Relaxed surfaces of CuAlS2 (P-4m2)

Miller indices refer to the conventional cell with roughly a = 3.7 Å, c = 5.4 Å. A slab's termination, or an adsorbate's site, needn't be the most stable one. Unless it was free, the lattice is the bulk crystal's, which may come from another functional.

A (001) slab (6 Al, 6 Cu and 12 S atoms), relaxed in r2SCAN:
24
Lattice="5.2462 0 0 0 5.2462 0 0 0 30.1195" pbc="T T F"
Cu 0 0 8.084
S 1.472 1.472 8.374
S 3.774 3.774 8.374
Al 2.623 0 9.714
Al 0 2.623 9.714
S 3.948 1.298 11.052
S 1.298 3.948 11.052
Cu 0 0 12.418
Cu 2.623 2.623 12.376
S 1.318 1.318 13.744
S 3.928 3.928 13.744
Al 2.623 0 15.06
Al 0 2.623 15.06
S 3.942 1.305 16.376
S 1.305 3.942 16.376
Cu 0 0 17.744
Cu 2.623 2.623 17.702
S 1.325 1.325 19.068
S 3.921 3.921 19.068
Al 2.623 0 20.405
Al 0 2.623 20.405
S 4.095 1.151 21.746
S 1.151 4.095 21.746
Cu 2.623 2.623 22.036

A (001) slab (3 Al, 3 Cu and 6 S atoms), relaxed in r2SCAN with the first 4 atoms held:
12
Lattice="3.7097 0 0 0 3.7097 0 0 0 28.7724" pbc="T T F"
Cu 0 0 12.397
S 0 1.855 13.744
Al 1.855 1.855 15.06
S 1.855 0 16.376
Cu 0 0 7.277
S 0 1.855 8.376
Al 1.855 1.855 9.757
S 1.855 0 11.031
Cu 0 0 17.805
S 0 1.855 19.069
Al 1.855 1.855 20.493
S 1.855 0 21.726

A (112) slab (7 Al, 7 Cu and 14 S atoms), relaxed in r2SCAN:
28
Lattice="5.2462 0 0 0 7.4763 0 0 0 25.3748" pbc="T T F"
S 4.024 1.957 6.742
S 3.883 5.744 7.085
Cu 4.89 3.795 7.589
Al 4.851 0.192 7.663
Cu 2.936 1.942 8.734
Al 2.636 5.644 8.943
S 1.441 0.123 8.952
S 1.384 3.767 8.992
Cu 0.026 0.128 10.75
S 3.958 2.009 10.832
Al 0.046 3.85 10.829
S 3.973 5.709 10.807
S 1.335 0.147 12.671
Al 2.637 2.011 12.687
S 1.335 3.875 12.704
Cu 2.665 5.749 12.687
Al 0.046 0.172 14.546
S 3.958 2.013 14.543
Cu 0.026 3.894 14.624
S 3.973 5.789 14.568
S 1.384 0.255 16.383
S 1.441 3.899 16.423
Al 2.636 5.854 16.432
Cu 2.936 2.08 16.641
Al 4.851 3.829 17.712
Cu 4.89 0.227 17.786
S 3.883 5.754 18.29
S 4.024 2.065 18.633
